Relaxed crystal structures

MgCd3O4 (Cmmm), relaxed in r2SCAN:
{"group": "Cmmm", "cell": {"a": 9.219, "b": 6.525, "c": 3.245}, "sites": [["Mg", "2a", 0, 0, 0], ["Cd", "2b", 0.5, 0, 0], ["Cd", "4f", 0.25, 0.25, 0.5], ["O", "4g", 0.237, 0, 0], ["O", "4j", 0, 0.2317, 0.5]]}

MgCd3O4 (Pmn21), relaxed in r2SCAN:
{"group": "Pmn2_1", "cell": {"a": 7.058, "b": 6.119, "c": 5.567}, "sites": [["Mg", "2a", 0, 0.8301, 0], ["Cd", "2a", 0.5, 0.8389, 0.9944], ["Cd", "4b", 0.2477, 0.3314, 0.9959], ["O", "4b", 0.2321, 0.6775, 0.8942], ["O", "2a", 0, 0.1365, 0.8922], ["O", "2a", 0.5, 0.1726, 0.8522]]}

MgCd2O3 (C2/m), relaxed in r2SCAN:
{"group": "C2/m", "cell": {"a": 5.572, "b": 9.645, "c": 5.61, "beta": 109.5}, "sites": [["Mg", "4g", 0, 0.1681, 0], ["Cd", "2b", 0, 0.5, 0], ["Cd", "2c", 0, 0, 0.5], ["Cd", "4h", 0, 0.665, 0.5], ["O", "4i", 0.2238, 0, 0.2318], ["O", "8j", 0.2526, 0.3234, 0.2265]]}

MgCd2O3 (Immm), relaxed in r2SCAN:
{"group": "Immm", "cell": {"a": 3.188, "b": 9.751, "c": 4.592}, "sites": [["Mg", "2a", 0, 0, 0], ["Cd", "4g", 0, 0.3313, 0], ["O", "2c", 0.5, 0.5, 0], ["O", "4h", 0, 0.3518, 0.5]]}

MgCd2O3 (P-3m1), relaxed in r2SCAN:
{"group": "P-3m1", "cell": {"a": 3.197, "c": 8.001}, "sites": [["Mg", "1a", 0, 0, 0], ["Cd", "2d", "1/3", "2/3", 0.6766], ["O", "2d", "1/3", "2/3", 0.142], ["O", "1b", 0, 0, 0.5]]}

Mg3Cd5O8 (R-3m), relaxed in r2SCAN:
{"group": "R-3m", "cell": {"a": 6.402, "c": 15.844}, "sites": [["Mg", "9e", 0.5, 0, 0], ["Cd", "3a", 0, 0, 0], ["Cd", "3b", 0, 0, 0.5], ["Cd", "9d", 0.5, 0, 0.5], ["O", "6c", 0, 0, 0.2588], ["O", "18h", 0.1741, 0.8259, 0.0759]]}

Mg7Cd5O12 (P-3m1), relaxed in r2SCAN:
{"group": "P-3m1", "cell": {"a": 3.103, "c": 31.252}, "sites": [["Cd", "1a", 0, 0, 0], ["O", "2d", "1/3", "2/3", 0.0465], ["Cd", "2d", "1/3", "2/3", 0.907], ["O", "2c", 0, 0, 0.1396], ["Cd", "2d", "1/3", "2/3", 0.186], ["O", "2d", "1/3", "2/3", 0.7663], ["Mg", "2c", 0, 0, 0.2703], ["O", "2d", "1/3", "2/3", 0.3087], ["Mg", "2d", "1/3", "2/3", 0.6531], ["O", "2c", 0, 0, 0.3852], ["Mg", "2d", "1/3", "2/3", 0.4235], ["O", "2d", "1/3", "2/3", 0.5383], ["Mg", "1b", 0, 0, 0.5]]}

Mg7Cd3O10 (P4/mmm), relaxed in r2SCAN:
{"group": "P4/mmm", "cell": {"a": 3.116, "c": 21.971}, "sites": [["Cd", "1a", 0, 0, 0], ["O", "1c", 0.5, 0.5, 0], ["Cd", "2h", 0.5, 0.5, 0.1143], ["O", "2g", 0, 0, 0.1191], ["Mg", "2g", 0, 0, 0.2195], ["O", "2h", 0.5, 0.5, 0.2209], ["Mg", "2h", 0.5, 0.5, 0.3137], ["O", "2g", 0, 0, 0.3134], ["Mg", "2g", 0, 0, 0.4067], ["O", "2h", 0.5, 0.5, 0.4068], ["Mg", "1d", 0.5, 0.5, 0.5], ["O", "1b", 0, 0, 0.5]]}

MgHg2O2 (R-3m), relaxed in r2SCAN:
{"group": "R-3m", "cell": {"a": 3.243, "c": 25.984}, "sites": [["Hg", "6c", 0, 0, 0.05], ["Mg", "3b", 0, 0, 0.5], ["O", "6c", 0, 0, 0.1275]]}
